Relaxed surfaces of AgPd7O12 (P2/m)

Miller indices refer to the conventional cell with roughly a = 6.3 Å, b = 3.1 Å, c = 12.6 Å, beta = 107.6°. A slab's termination, or an adsorbate's site, needn't be the most stable one. Unless it was free, the lattice is the bulk crystal's, which may come from another functional.

A (001) slab (1 Ag, 12 O and 7 Pd atoms, net moment 0.4 μB), relaxed in r2SCAN with the first 8 atoms held:
20
Lattice="3.0779 0 0 0 6.1476 0 0 0 25.3598" pbc="T T F"
O 0 0.031 10.772
Pd 0 1.924 11.372
Pd 1.539 4.998 11.372
O 0 3.817 11.971
O 0 1.536 13.273
O 1.539 5.21 13.708
Pd 1.539 0.971 14.39
Pd 0 4.033 14.388
O 0 3.463 7.233
O 1.539 0.915 7.711
Pd 1.539 2.879 8.327
Pd 0 5.958 8.393
O 1.539 4.786 9.075
O 0 2.317 9.458
O 1.539 2.89 15.054
O 0 0.427 15.513
O 0 4.13 16.986
Pd 1.539 2.997 17.58
Ag 0 6.109 17.625
O 0 1.921 18.246
